Relaxed structures from a DFT study of these cases:
- dicarbonyl(cyclopentadienyl)cobalt adsorbed on amorphous Al2O3 with 7.2 OH per nm²
- the reaction O-H* + CoCp(CO)2 → O-Co(CO)2* + CpH (CoCp(CO)2 = dicarbonyl(cyclopentadienyl)cobalt) on amorphous Al2O3 with 7.2 OH per nm²
- the reaction CoCp(CO)2 → Co(C5H5)(CO)* + CO (CoCp(CO)2 = dicarbonyl(cyclopentadienyl)cobalt) on amorphous Al2O3 with 7.2 OH per nm²
- the reaction CoCp(CO)2 → Co(CO)2* + C5H5* (CoCp(CO)2 = dicarbonyl(cyclopentadienyl)cobalt) on amorphous Al2O3 with 7.2 OH per nm²

They can include metastable forms and reference structures, such as a clean host or a free molecule. Learned potentials proposed many of the starting structures, and made any amorphous part.

A slab (Al36C7CoH19O63), relaxed in r2SCAN+rVV10 with the first 52 atoms held:
126
Lattice="10.3634 0 0 -0.0736 10.699 0 0 0 32.5" pbc="T T F"
H 0.559 4.656 6
H 9.607 0.713 6.198
H 5.632 10.403 6.731
O 0.467 5.129 6.828
O 9.748 10.666 6.761
H 9.216 6.821 7.071
O 5.081 10.394 7.52
H 5.85 3.325 7.611
H 1.074 0.032 7.696
O 8.667 6.339 7.703
O 9.895 2.857 7.856
O 7.309 9.059 7.923
O 7.394 1.112 8.008
O 5.21 2.731 8.013
O 2.407 3.369 8.13
Al 9.449 4.684 8.081
Al 1.776 5.05 8.104
O 2.843 6.349 8.106
Al 8.641 10.293 8.097
O 1.708 0.529 8.281
Al 1.059 2.227 8.485
Al 5.694 1.061 8.626
O 7.882 4.029 8.639
O 9.609 8.793 8.656
Al 8.473 2.212 8.85
Al 5.698 9.097 8.78
Al 8.071 7.672 8.858
O 3.776 9.044 9.201
Al 3.864 3.176 9.336
O 0.419 4.942 9.326
O 9.387 0.712 9.424
Al 3.141 7.388 9.432
O 4.031 1.361 9.509
O 6.329 7.542 9.528
Al 2.936 10.63 9.5
O 5.972 10.427 9.972
Al 6.879 4.149 10.114
O 0.801 2.328 10.245
O 5.134 4.168 10.174
Al 10.305 8.272 10.16
O 1.593 7.613 10.329
O 9.011 7.104 10.36
O 7.605 2.534 10.503
O 2.728 4.054 10.619
Al 0.226 0.58 10.739
O 4.096 6.629 10.674
Al 0.954 4.024 10.782
O 1.936 10.629 10.955
O 7.274 5.504 11.122
Al 5.875 6.843 11.183
O 9.971 9.604 11.252
Al 4.009 4.947 11.604
Al 5.885 10.118 11.643
Al 8.888 5.932 11.72
O 10.066 4.555 11.961
Al 8.015 1.814 12.089
Al 1.992 7.279 12.077
O 9.736 1.315 12.201
O 6.369 8.448 12.202
O 4.384 10.543 12.5
O 6.875 0.555 12.585
O 2.479 5.655 12.562
O 5.234 5.976 12.616
O 0.283 7.438 12.672
Al 2.548 10.396 12.682
O 4.503 3.589 12.79
Al 10.095 9.141 12.902
O 2.757 8.528 13.062
O 7.634 3.115 13.181
O 2.302 1.439 13.301
O 8.619 5.931 13.536
O 0.896 10.234 13.521
Al 0.38 1.22 13.715
Al 3.514 2.549 13.788
Al 6.027 3.336 13.789
Al 9.678 4.349 13.84
Al 7.073 8.496 13.884
Al 5.358 0.23 14.037
O 8.82 8.618 13.958
Al 2.258 5.4 14.29
Al 5.159 6.14 14.318
O 0.219 2.885 14.38
Al 9.958 7.043 14.448
O 5.065 1.91 14.492
O 0.559 5.516 14.552
H 1.605 3.339 14.785
O 2.573 3.714 14.774
O 6.498 7.146 14.835
O 6.61 9.98 14.795
O 9.426 0.823 14.926
O 6.034 4.706 14.906
O 3.511 6.543 14.882
Al 2.866 8.337 14.925
O 3.881 9.996 14.91
Al 7.644 5.63 15.221
O 1.016 8.039 15.172
O 8.657 4.155 15.377
Al 8.019 10.673 15.667
Al 9.244 2.501 15.769
H 3.905 10.058 15.881
O 8.905 6.791 15.951
H 0.926 8.207 16.119
O 7.62 1.623 16.259
H 8.596 7.626 16.356
O 3.042 8.558 16.699
H 6.995 1.951 16.92
O 8.377 9.481 16.887
H 3.263 7.792 17.227
O 10.096 2.422 17.289
H 0.577 2.865 17.373
O 6.881 5.445 17.386
O 3.593 2.776 17.503
H 9.096 9.702 17.482
C 4.606 2.921 18.026
C 6.569 4.491 17.969
H 6.884 0.351 18.832
H 8.797 2.244 18.926
Co 6.105 3.113 18.853
C 6.867 1.248 19.436
C 7.88 2.223 19.507
C 5.788 1.673 20.286
H 4.853 1.15 20.418
C 7.432 3.246 20.418
H 7.983 4.142 20.662
C 6.158 2.889 20.925
H 5.561 3.451 21.625

A slab (Al36C7CoH19O63), relaxed in r2SCAN+rVV10 with the first 52 atoms held:
126
Lattice="10.3634 0 0 -0.0736 10.699 0 0 0 32.5" pbc="T T F"
H 0.559 4.656 6
H 9.607 0.713 6.198
H 5.632 10.403 6.731
O 0.467 5.129 6.828
O 9.748 10.666 6.761
H 9.216 6.821 7.071
O 5.081 10.394 7.52
H 5.85 3.325 7.611
H 1.074 0.032 7.696
O 8.667 6.339 7.703
O 9.895 2.857 7.856
O 7.309 9.059 7.923
O 7.394 1.112 8.008
O 5.21 2.731 8.013
O 2.407 3.369 8.13
Al 9.449 4.684 8.081
Al 1.776 5.05 8.104
O 2.843 6.349 8.106
Al 8.641 10.293 8.097
O 1.708 0.529 8.281
Al 1.059 2.227 8.485
Al 5.694 1.061 8.626
O 7.882 4.029 8.639
O 9.609 8.793 8.656
Al 8.473 2.212 8.85
Al 5.698 9.097 8.78
Al 8.071 7.672 8.858
O 3.776 9.044 9.201
Al 3.864 3.176 9.336
O 0.419 4.942 9.326
O 9.387 0.712 9.424
Al 3.141 7.388 9.432
O 4.031 1.361 9.509
O 6.329 7.542 9.528
Al 2.936 10.63 9.5
O 5.972 10.427 9.972
Al 6.879 4.149 10.114
O 0.801 2.328 10.245
O 5.134 4.168 10.174
Al 10.305 8.272 10.16
O 1.593 7.613 10.329
O 9.011 7.104 10.36
O 7.605 2.534 10.503
O 2.728 4.054 10.619
Al 0.226 0.58 10.739
O 4.096 6.629 10.674
Al 0.954 4.024 10.782
O 1.936 10.629 10.955
O 7.274 5.504 11.122
Al 5.875 6.843 11.183
O 9.971 9.604 11.252
Al 4.009 4.947 11.604
Al 5.905 10.113 11.638
Al 8.886 5.939 11.717
O 10.046 4.549 11.954
Al 8.03 1.818 12.083
Al 1.986 7.265 12.081
O 9.749 1.316 12.218
O 6.386 8.441 12.193
O 4.401 10.524 12.477
O 6.888 0.565 12.578
O 2.471 5.648 12.564
O 5.231 5.976 12.616
O 4.526 3.561 12.744
O 0.264 7.424 12.674
Al 2.567 10.392 12.695
Al 10.092 9.126 12.899
O 2.74 8.525 13.06
O 7.677 3.125 13.189
O 2.311 1.43 13.322
O 8.594 5.93 13.538
O 0.89 10.214 13.534
Al 0.413 1.196 13.715
Al 3.499 2.597 13.815
Al 6.03 3.335 13.75
Al 9.62 4.353 13.815
Al 7.061 8.476 13.88
Al 5.363 0.248 14.01
O 8.811 8.635 13.972
O 0.277 2.91 14.336
Al 2.259 5.357 14.305
Al 5.13 6.129 14.319
O 5.082 1.918 14.475
O 0.536 5.493 14.537
Al 9.953 7.024 14.461
H 1.207 3.252 14.646
O 2.627 3.741 14.782
O 6.472 7.141 14.843
O 6.601 9.971 14.771
O 6.042 4.699 14.876
O 3.493 6.572 14.868
Al 2.835 8.337 14.924
O 3.827 10.047 14.853
O 9.447 0.89 14.959
Al 7.616 5.623 15.223
O 0.995 8.023 15.194
O 8.645 4.13 15.386
Al 8.047 10.622 15.623
H 3.659 10.336 15.761
Al 9.155 2.489 15.862
O 8.883 6.761 15.955
H 0.871 8.213 16.133
O 7.59 1.533 16.292
H 8.599 7.604 16.367
O 2.919 8.567 16.703
H 6.823 1.73 16.832
O 8.441 9.406 16.802
H 1.699 4.298 17.102
H 3.777 8.664 17.119
O 10.151 2.48 17.274
O 6.709 5.453 17.421
O 5.001 1.627 17.619
H 2.854 6.686 17.645
H 8.97 9.668 17.557
H 10.14 3.27 17.815
C 5.706 5 17.802
C 4.712 2.713 17.894
C 2.206 4.586 18.01
Co 4.254 4.291 18.344
C 2.823 5.816 18.291
C 2.449 3.716 19.125
H 2.116 2.69 19.187
C 3.433 5.719 19.598
C 3.174 4.435 20.125
H 3.997 6.501 20.081
H 3.5 4.051 21.078

A slab (Al36C7CoH19O63), relaxed in r2SCAN+rVV10 with the first 52 atoms held:
126
Lattice="10.3634 0 0 -0.0736 10.699 0 0 0 32.5" pbc="T T F"
H 0.559 4.656 6
H 9.607 0.713 6.198
H 5.632 10.403 6.731
O 0.467 5.129 6.828
O 9.748 10.666 6.761
H 9.216 6.821 7.071
O 5.081 10.394 7.52
H 5.85 3.325 7.611
H 1.074 0.032 7.696
O 8.667 6.339 7.703
O 9.895 2.857 7.856
O 7.309 9.059 7.923
O 7.394 1.112 8.008
O 5.21 2.731 8.013
O 2.407 3.369 8.13
Al 9.449 4.684 8.081
Al 1.776 5.05 8.104
O 2.843 6.349 8.106
Al 8.641 10.293 8.097
O 1.708 0.529 8.281
Al 1.059 2.227 8.485
Al 5.694 1.061 8.626
O 7.882 4.029 8.639
O 9.609 8.793 8.656
Al 8.473 2.212 8.85
Al 5.698 9.097 8.78
Al 8.071 7.672 8.858
O 3.776 9.044 9.201
Al 3.864 3.176 9.336
O 0.419 4.942 9.326
O 9.387 0.712 9.424
Al 3.141 7.388 9.432
O 4.031 1.361 9.509
O 6.329 7.542 9.528
Al 2.936 10.63 9.5
O 5.972 10.427 9.972
Al 6.879 4.149 10.114
O 0.801 2.328 10.245
O 5.134 4.168 10.174
Al 10.305 8.272 10.16
O 1.593 7.613 10.329
O 9.011 7.104 10.36
O 7.605 2.534 10.503
O 2.728 4.054 10.619
Al 0.226 0.58 10.739
O 4.096 6.629 10.674
Al 0.954 4.024 10.782
O 1.936 10.629 10.955
O 7.274 5.504 11.122
Al 5.875 6.843 11.183
O 9.971 9.604 11.252
Al 4.009 4.947 11.604
Al 5.88 10.121 11.639
Al 8.895 5.929 11.705
O 10.067 4.552 11.958
Al 8.009 1.816 12.091
Al 1.991 7.273 12.08
O 9.73 1.316 12.203
O 6.37 8.453 12.19
O 4.383 10.542 12.5
O 6.872 0.553 12.585
O 2.478 5.648 12.572
O 5.233 5.977 12.621
O 0.277 7.427 12.661
Al 2.548 10.4 12.684
O 4.494 3.597 12.8
Al 10.106 9.134 12.901
O 2.744 8.534 13.065
O 7.609 3.12 13.172
O 2.303 1.442 13.3
O 8.623 5.929 13.514
O 0.892 10.241 13.524
Al 0.377 1.228 13.719
Al 3.508 2.551 13.795
Al 6.014 3.343 13.797
Al 9.702 4.346 13.834
Al 7.074 8.514 13.865
Al 5.366 0.236 14.033
O 8.822 8.614 13.956
Al 2.258 5.398 14.309
Al 5.137 6.158 14.326
O 0.229 2.893 14.368
O 5.063 1.913 14.494
Al 9.949 7.043 14.453
O 0.558 5.529 14.551
H 1.615 3.338 14.821
O 2.582 3.713 14.8
O 6.497 7.156 14.8
O 6.62 9.986 14.792
O 9.437 0.837 14.944
O 6.035 4.725 14.917
O 3.493 6.572 14.87
Al 2.843 8.356 14.935
O 3.887 10.001 14.907
Al 7.646 5.625 15.1
O 0.971 8.064 15.169
O 8.645 4.155 15.355
Al 8.037 10.665 15.676
Al 9.247 2.511 15.796
O 8.853 6.756 15.945
H 3.87 10.134 15.869
H 0.739 8.541 15.975
O 7.638 1.589 16.307
H 8.574 7.612 16.336
O 3.026 8.612 16.691
O 8.439 9.399 16.806
H 6.94 1.899 16.889
H 6.201 7.845 17.22
O 10.145 2.485 17.271
H 2.681 7.916 17.251
H 0.33 3.235 17.498
O 2.364 5.421 17.515
H 8.837 9.64 17.644
O 5.508 2.772 17.844
C 3.456 5.466 17.885
C 5.339 3.889 18.087
H 7.867 5.935 18.171
C 6.115 7.316 18.156
Co 5.061 5.527 18.474
C 6.98 6.319 18.654
H 4.233 8.155 18.997
C 5.065 7.477 19.113
C 6.483 5.888 19.94
C 5.318 6.624 20.234
H 6.929 5.122 20.555
H 4.705 6.531 21.116

A slab (Al36C7CoH19O63), relaxed in r2SCAN+rVV10 with the first 52 atoms held:
126
Lattice="10.3634 0 0 -0.0736 10.699 0 0 0 32.5" pbc="T T F"
H 0.559 4.656 6
H 9.607 0.713 6.198
H 5.632 10.403 6.731
O 0.467 5.129 6.828
O 9.748 10.666 6.761
H 9.216 6.821 7.071
O 5.081 10.394 7.52
H 5.85 3.325 7.611
H 1.074 0.032 7.696
O 8.667 6.339 7.703
O 9.895 2.857 7.856
O 7.309 9.059 7.923
O 7.394 1.112 8.008
O 5.21 2.731 8.013
O 2.407 3.369 8.13
Al 9.449 4.684 8.081
Al 1.776 5.05 8.104
O 2.843 6.349 8.106
Al 8.641 10.293 8.097
O 1.708 0.529 8.281
Al 1.059 2.227 8.485
Al 5.694 1.061 8.626
O 7.882 4.029 8.639
O 9.609 8.793 8.656
Al 8.473 2.212 8.85
Al 5.698 9.097 8.78
Al 8.071 7.672 8.858
O 3.776 9.044 9.201
Al 3.864 3.176 9.336
O 0.419 4.942 9.326
O 9.387 0.712 9.424
Al 3.141 7.388 9.432
O 4.031 1.361 9.509
O 6.329 7.542 9.528
Al 2.936 10.63 9.5
O 5.972 10.427 9.972
Al 6.879 4.149 10.114
O 0.801 2.328 10.245
O 5.134 4.168 10.174
Al 10.305 8.272 10.16
O 1.593 7.613 10.329
O 9.011 7.104 10.36
O 7.605 2.534 10.503
O 2.728 4.054 10.619
Al 0.226 0.58 10.739
O 4.096 6.629 10.674
Al 0.954 4.024 10.782
O 1.936 10.629 10.955
O 7.274 5.504 11.122
Al 5.875 6.843 11.183
O 9.971 9.604 11.252
Al 4.009 4.947 11.604
Al 5.891 10.118 11.641
Al 8.889 5.939 11.706
O 10.049 4.549 11.946
Al 8.021 1.814 12.085
Al 1.987 7.262 12.082
O 9.745 1.316 12.222
O 6.376 8.45 12.202
O 4.391 10.533 12.5
O 6.891 0.553 12.576
O 2.476 5.646 12.57
O 5.237 5.969 12.616
O 0.265 7.419 12.661
Al 2.555 10.388 12.683
O 4.522 3.559 12.757
Al 10.095 9.12 12.896
O 2.736 8.531 13.056
O 7.65 3.12 13.18
O 2.323 1.41 13.343
O 8.606 5.929 13.518
O 0.883 10.217 13.529
Al 0.412 1.197 13.72
Al 3.506 2.585 13.827
Al 6.023 3.338 13.764
Al 9.663 4.36 13.799
Al 7.069 8.508 13.887
Al 5.357 0.232 14.036
O 8.82 8.621 13.969
O 0.302 2.916 14.312
Al 2.266 5.354 14.319
Al 5.138 6.142 14.319
O 5.091 1.911 14.494
O 0.544 5.505 14.528
Al 9.958 7.033 14.462
H 1.244 3.252 14.635
O 2.622 3.731 14.779
O 6.491 7.148 14.821
O 6.638 10.008 14.796
O 6.051 4.712 14.897
O 3.502 6.566 14.863
Al 2.855 8.323 14.924
O 3.922 9.96 14.912
O 9.466 0.909 14.992
Al 7.641 5.623 15.129
O 0.993 8.03 15.171
O 8.663 4.137 15.344
Al 8.056 10.671 15.672
Al 9.206 2.529 15.868
H 3.955 9.976 15.887
O 8.864 6.742 15.95
H 0.877 8.289 16.094
O 7.645 1.592 16.374
H 8.571 7.582 16.36
H 2.73 1.155 16.75
O 3.013 8.593 16.687
H 6.832 1.941 16.75
O 8.45 9.43 16.819
H 5.33 0.563 17.229
O 10.254 2.599 17.242
H 3.046 7.826 17.26
H 0.142 3.489 17.496
O 2.58 5.274 17.49
H 8.969 9.656 17.593
C 3.28 1.31 17.665
C 3.276 4.39 17.742
O 6.628 4.681 17.849
C 4.633 1.025 17.911
C 5.699 4.009 17.993
Co 4.276 3.078 18.201
C 2.733 1.885 18.862
H 1.709 2.212 18.956
C 4.933 1.429 19.262
H 5.901 1.354 19.733
C 3.747 1.921 19.86
H 3.644 2.296 20.865

A slab (Al36C7CoH19O63), relaxed in r2SCAN+rVV10 with the first 52 atoms held:
126
Lattice="10.3634 0 0 -0.0736 10.699 0 0 0 32.5" pbc="T T F"
H 0.559 4.656 6
H 9.607 0.713 6.198
H 5.632 10.403 6.731
O 0.467 5.129 6.828
O 9.748 10.666 6.761
H 9.216 6.821 7.071
O 5.081 10.394 7.52
H 5.85 3.325 7.611
H 1.074 0.032 7.696
O 8.667 6.339 7.703
O 9.895 2.857 7.856
O 7.309 9.059 7.923
O 7.394 1.112 8.008
O 5.21 2.731 8.013
O 2.407 3.369 8.13
Al 9.449 4.684 8.081
Al 1.776 5.05 8.104
O 2.843 6.349 8.106
Al 8.641 10.293 8.097
O 1.708 0.529 8.281
Al 1.059 2.227 8.485
Al 5.694 1.061 8.626
O 7.882 4.029 8.639
O 9.609 8.793 8.656
Al 8.473 2.212 8.85
Al 5.698 9.097 8.78
Al 8.071 7.672 8.858
O 3.776 9.044 9.201
Al 3.864 3.176 9.336
O 0.419 4.942 9.326
O 9.387 0.712 9.424
Al 3.141 7.388 9.432
O 4.031 1.361 9.509
O 6.329 7.542 9.528
Al 2.936 10.63 9.5
O 5.972 10.427 9.972
Al 6.879 4.149 10.114
O 0.801 2.328 10.245
O 5.134 4.168 10.174
Al 10.305 8.272 10.16
O 1.593 7.613 10.329
O 9.011 7.104 10.36
O 7.605 2.534 10.503
O 2.728 4.054 10.619
Al 0.226 0.58 10.739
O 4.096 6.629 10.674
Al 0.954 4.024 10.782
O 1.936 10.629 10.955
O 7.274 5.504 11.122
Al 5.875 6.843 11.183
O 9.971 9.604 11.252
Al 4.009 4.947 11.604
Al 5.892 10.117 11.642
Al 8.887 5.941 11.717
O 10.047 4.548 11.951
Al 8.025 1.816 12.086
Al 1.989 7.264 12.078
O 9.747 1.319 12.215
O 6.376 8.448 12.205
O 4.39 10.534 12.496
O 6.88 0.565 12.578
O 2.479 5.647 12.565
O 5.232 5.975 12.617
O 4.53 3.554 12.747
O 0.267 7.417 12.658
Al 2.556 10.393 12.684
Al 10.096 9.12 12.897
O 2.741 8.528 13.055
O 7.671 3.123 13.189
O 2.313 1.424 13.33
O 8.599 5.926 13.536
O 0.887 10.218 13.53
Al 0.404 1.195 13.716
Al 3.505 2.588 13.815
Al 6.032 3.334 13.762
Al 9.625 4.356 13.81
Al 7.07 8.491 13.892
Al 5.365 0.233 14.028
O 8.819 8.619 13.961
O 0.291 2.913 14.329
Al 2.265 5.35 14.304
Al 5.145 6.135 14.32
Al 9.959 7.023 14.447
O 5.082 1.911 14.49
O 0.545 5.491 14.526
H 1.209 3.247 14.653
O 2.658 3.744 14.801
O 6.487 7.144 14.844
O 6.633 9.994 14.792
O 9.424 0.908 14.946
O 6.041 4.7 14.888
O 3.501 6.557 14.88
Al 2.857 8.325 14.919
O 3.911 9.972 14.902
Al 7.629 5.627 15.241
O 1.004 8.027 15.16
O 8.661 4.132 15.377
Al 8.047 10.66 15.671
Al 9.184 2.505 15.874
O 8.911 6.771 15.946
H 3.934 9.995 15.876
H 0.868 8.292 16.078
O 7.628 1.569 16.37
H 8.629 7.611 16.364
O 3.017 8.6 16.69
O 8.475 9.431 16.823
H 4.676 1.32 16.868
H 3.634 3.764 16.901
H 7 1.866 17.045
O 10.182 2.484 17.275
O 6.912 5.454 17.34
H 3.166 7.84 17.251
H 0.266 3.282 17.552
H 9.022 9.69 17.566
C 4.451 1.882 17.76
C 3.903 3.196 17.781
C 6.437 4.54 17.884
Co 5.744 3.226 18.701
C 4.678 1.498 19.102
C 3.732 3.596 19.149
H 5.119 0.57 19.43
H 3.337 4.541 19.487
C 7.189 2.867 19.576
C 4.219 2.559 19.964
O 8.135 2.633 20.178
H 4.269 2.559 21.041

A slab (Al36C7CoH19O63), relaxed in r2SCAN+rVV10 with the first 52 atoms held:
126
Lattice="10.3634 0 0 -0.0736 10.699 0 0 0 32.5" pbc="T T F"
H 0.559 4.656 6
H 9.607 0.713 6.198
H 5.632 10.403 6.731
O 0.467 5.129 6.828
O 9.748 10.666 6.761
H 9.216 6.821 7.071
O 5.081 10.394 7.52
H 5.85 3.325 7.611
H 1.074 0.032 7.696
O 8.667 6.339 7.703
O 9.895 2.857 7.856
O 7.309 9.059 7.923
O 7.394 1.112 8.008
O 5.21 2.731 8.013
O 2.407 3.369 8.13
Al 9.449 4.684 8.081
Al 1.776 5.05 8.104
O 2.843 6.349 8.106
Al 8.641 10.293 8.097
O 1.708 0.529 8.281
Al 1.059 2.227 8.485
Al 5.694 1.061 8.626
O 7.882 4.029 8.639
O 9.609 8.793 8.656
Al 8.473 2.212 8.85
Al 5.698 9.097 8.78
Al 8.071 7.672 8.858
O 3.776 9.044 9.201
Al 3.864 3.176 9.336
O 0.419 4.942 9.326
O 9.387 0.712 9.424
Al 3.141 7.388 9.432
O 4.031 1.361 9.509
O 6.329 7.542 9.528
Al 2.936 10.63 9.5
O 5.972 10.427 9.972
Al 6.879 4.149 10.114
O 0.801 2.328 10.245
O 5.134 4.168 10.174
Al 10.305 8.272 10.16
O 1.593 7.613 10.329
O 9.011 7.104 10.36
O 7.605 2.534 10.503
O 2.728 4.054 10.619
Al 0.226 0.58 10.739
O 4.096 6.629 10.674
Al 0.954 4.024 10.782
O 1.936 10.629 10.955
O 7.274 5.504 11.122
Al 5.875 6.843 11.183
O 9.971 9.604 11.252
Al 4.009 4.947 11.604
Al 5.894 10.124 11.645
Al 8.886 5.94 11.717
O 10.045 4.546 11.952
Al 8.028 1.818 12.085
Al 1.987 7.264 12.076
O 9.751 1.322 12.215
O 6.373 8.448 12.201
O 4.392 10.535 12.505
O 6.891 0.565 12.577
O 2.472 5.644 12.556
O 5.232 5.973 12.617
O 4.532 3.554 12.748
O 0.263 7.418 12.659
Al 2.555 10.393 12.684
Al 10.093 9.122 12.897
O 2.738 8.529 13.051
O 7.68 3.126 13.193
O 2.312 1.425 13.328
O 8.597 5.926 13.539
O 0.884 10.218 13.531
Al 0.406 1.197 13.714
Al 3.507 2.585 13.815
Al 6.035 3.331 13.763
Al 9.614 4.35 13.811
Al 7.063 8.485 13.885
Al 5.348 0.228 14.05
O 8.812 8.627 13.961
O 0.286 2.911 14.337
Al 2.262 5.345 14.292
Al 5.143 6.128 14.32
Al 9.958 7.019 14.442
O 5.083 1.912 14.496
O 0.543 5.487 14.527
H 1.208 3.249 14.652
O 2.65 3.738 14.794
O 6.482 7.143 14.846
O 6.624 9.985 14.789
O 9.422 0.909 14.943
O 6.041 4.696 14.892
O 3.496 6.554 14.862
Al 2.851 8.319 14.915
O 3.89 9.974 14.909
O 0.997 8.027 15.155
Al 7.626 5.625 15.255
O 8.658 4.13 15.388
Al 8.056 10.636 15.649
Al 9.189 2.503 15.879
O 8.917 6.773 15.945
H 3.887 10.013 15.883
H 0.887 8.257 16.087
O 7.63 1.545 16.371
H 8.64 7.619 16.356
O 2.979 8.554 16.694
O 8.48 9.415 16.812
H 3.462 3.797 16.966
H 6.998 1.759 17.057
H 3.377 7.827 17.181
O 10.179 2.47 17.285
O 6.899 5.548 17.319
H 1.892 5.948 17.272
H 9.041 9.676 17.545
H 0.272 3.264 17.562
C 5.867 5.671 17.847
C 3.267 4.301 17.902
C 2.436 5.437 18.052
Co 4.399 5.86 18.668
C 3.782 3.942 19.2
C 4.828 7.436 19.219
H 4.446 3.117 19.405
C 2.486 5.816 19.424
O 5.125 8.476 19.6
H 1.991 6.672 19.856
C 3.294 4.868 20.139
H 3.512 4.89 21.195

A slab (Al36C6CoH19O62), relaxed in r2SCAN+rVV10 with the first 52 atoms held:
124
Lattice="10.3634 0 0 -0.0736 10.699 0 0 0 32.5" pbc="T T F"
H 0.559 4.656 6
H 9.607 0.713 6.198
H 5.632 10.403 6.731
O 0.467 5.129 6.828
O 9.748 10.666 6.761
H 9.216 6.821 7.071
O 5.081 10.394 7.52
H 5.85 3.325 7.611
H 1.074 0.032 7.696
O 8.667 6.339 7.703
O 9.895 2.857 7.856
O 7.309 9.059 7.923
O 7.394 1.112 8.008
O 5.21 2.731 8.013
O 2.407 3.369 8.13
Al 9.449 4.684 8.081
Al 1.776 5.05 8.104
O 2.843 6.349 8.106
Al 8.641 10.293 8.097
O 1.708 0.529 8.281
Al 1.059 2.227 8.485
Al 5.694 1.061 8.626
O 7.882 4.029 8.639
O 9.609 8.793 8.656
Al 8.473 2.212 8.85
Al 5.698 9.097 8.78
Al 8.071 7.672 8.858
O 3.776 9.044 9.201
Al 3.864 3.176 9.336
O 0.419 4.942 9.326
O 9.387 0.712 9.424
Al 3.141 7.388 9.432
O 4.031 1.361 9.509
O 6.329 7.542 9.528
Al 2.936 10.63 9.5
O 5.972 10.427 9.972
Al 6.879 4.149 10.114
O 0.801 2.328 10.245
O 5.134 4.168 10.174
Al 10.305 8.272 10.16
O 1.593 7.613 10.329
O 9.011 7.104 10.36
O 7.605 2.534 10.503
O 2.728 4.054 10.619
Al 0.226 0.58 10.739
O 4.096 6.629 10.674
Al 0.954 4.024 10.782
O 1.936 10.629 10.955
O 7.274 5.504 11.122
Al 5.875 6.843 11.183
O 9.971 9.604 11.252
Al 4.009 4.947 11.604
Al 8.886 5.932 11.697
Al 5.911 10.131 11.653
O 10.058 4.557 11.955
Al 8.032 1.814 12.08
Al 1.986 7.268 12.083
O 9.764 1.338 12.208
O 6.37 8.436 12.185
O 6.979 0.51 12.545
O 4.403 10.522 12.529
O 2.467 5.645 12.562
O 5.232 5.966 12.615
O 0.273 7.446 12.689
Al 2.551 10.394 12.7
O 4.511 3.567 12.777
Al 10.078 9.142 12.899
O 2.746 8.523 13.068
O 7.623 3.108 13.181
O 2.303 1.432 13.314
O 8.619 5.945 13.507
O 0.877 10.225 13.538
Al 0.401 1.212 13.709
Al 3.482 2.591 13.832
Al 6.008 3.31 13.79
Al 9.684 4.379 13.811
Al 7.05 8.507 13.862
O 8.805 8.652 13.984
Al 5.238 0.193 14.122
O 0.3 2.924 14.323
Al 2.267 5.341 14.302
Al 5.13 6.125 14.317
O 5.046 1.895 14.503
O 0.556 5.532 14.546
Al 9.969 7.058 14.473
H 1.23 3.247 14.67
O 2.623 3.736 14.81
O 6.483 7.141 14.798
O 6.553 9.976 14.774
O 9.405 0.916 14.928
O 6.047 4.707 14.914
O 3.489 6.553 14.863
Al 2.852 8.322 14.925
O 3.71 10.03 14.936
Al 7.641 5.635 15.083
O 1.002 8.074 15.229
O 8.651 4.149 15.327
Al 8.015 10.64 15.617
Al 9.122 2.511 15.85
O 8.853 6.751 15.938
H 3.609 10.317 15.896
H 0.756 8.507 16.057
O 7.578 1.549 16.314
H 8.567 7.61 16.321
O 3.206 8.343 16.716
O 8.536 9.394 16.724
H 0.596 0.001 16.995
H 6.967 1.65 17.047
H 3.278 7.499 17.163
O 10.108 2.566 17.254
H 0.043 3.423 17.559
H 8.305 9.525 17.647
Co 3.157 9.843 17.949
C 4.791 10.25 17.919
C 1.161 10.549 17.851
H 2.281 1.795 18.038
O 5.912 10.586 17.965
C 2.111 0.798 18.412
H 0.714 8.443 18.471
C 1.229 9.374 18.671
C 2.713 0.207 19.579
C 2.097 9.599 19.762
H 3.433 0.689 20.223
H 2.323 8.911 20.56
